Relaxed structures: P-3m1 MgBr2(0001) on P-3m1 AgScSe2(0001)

2 cells of MgBr2(0001) on 2 of AgScSe2(0001), with [11-20] along [2-1-10]; the film is strained by +1.6% and +1.6% in the plane and −0.5% along its normal. The learned potential PET-MAD placed the film on the substrate, for up to three pairs of terminations. DFT then relaxed up to 6 Å on each side of the interface, with the rest of the substrate held and the rest of the film rigid, and the same atoms of each slab alone.

The interface (8 Ag, 12 Br, 6 Mg, 8 Sc and 16 Se atoms), relaxed in r2SCAN+rVV10:
50
Lattice="-1.9425 3.3646 0 -5.8276 -3.3646 0 0 0 57.6" pbc="T T F"
Ag -0.022 -0.001 7.28
Se -5.79 -1.094 8.608
Se -1.976 -1.135 8.611
Sc -3.844 0.032 10.112
Sc -0.037 -0.017 10.204
Se -3.878 -2.237 11.643
Se -1.942 1.124 11.714
Ag -3.885 0 13.443
Ag 0 0 13.443
Se -5.828 -1.122 15.2
Se -1.943 -1.122 15.2
Sc -3.885 0 16.738
Sc 0 0 16.738
Se -3.885 -2.243 18.276
Se -1.943 1.121 18.276
Ag -3.885 0 20.034
Ag 0 0 20.034
Se -5.828 -1.122 21.791
Se -1.943 -1.122 21.791
Sc -3.885 0 23.329
Sc 0 0 23.329
Se -3.885 -2.243 24.867
Se -1.943 1.121 24.867
Ag -3.885 0 26.625
Ag 0 0 26.625
Se -3.883 2.243 28.342
Se -5.838 -1.129 28.405
Sc -3.859 0.014 29.857
Sc -1.98 3.341 29.956
Se -5.86 1.1 31.435
Se -1.915 1.135 31.458
Ag -3.863 0.01 32.826
Br -5.675 -1.064 35.031
Br -3.725 2.301 35.038
Mg -5.68 1.175 36.511
Mg -1.785 1.178 36.532
Br -7.615 0.054 38.003
Br -3.732 0.057 37.996
Br -5.667 -1.074 41.234
Br -3.725 2.291 41.234
Mg -5.666 1.17 42.712
Mg -1.781 1.17 42.712
Br -7.608 0.048 44.19
Br -3.723 0.048 44.19
Br -5.668 -1.076 47.421
Br -3.725 2.289 47.421
Mg -5.669 1.169 48.896
Mg -1.784 1.169 48.896
Br -7.609 0.046 50.376
Br -3.724 0.046 50.376

The strained slab of P-3m1 MgBr2(0001) alone (12 Br and 6 Mg atoms), relaxed in r2SCAN+rVV10:
18
Lattice="-1.9425 3.3646 0 -5.8276 -3.3646 0 0 0 28.8" pbc="T T F"
Br -5.66 -1.083 6.735
Br -3.717 2.282 6.734
Mg -5.662 1.162 8.218
Mg -1.776 1.162 8.218
Br -7.601 0.039 9.694
Br -3.718 0.038 9.694
Br -5.658 -1.083 12.923
Br -3.716 2.281 12.923
Mg -5.657 1.161 14.402
Mg -1.772 1.161 14.402
Br -7.599 0.039 15.879
Br -3.714 0.039 15.879
Br -5.659 -1.085 19.11
Br -3.716 2.279 19.11
Mg -5.66 1.16 20.585
Mg -1.775 1.16 20.585
Br -7.6 0.037 22.066
Br -3.715 0.037 22.066
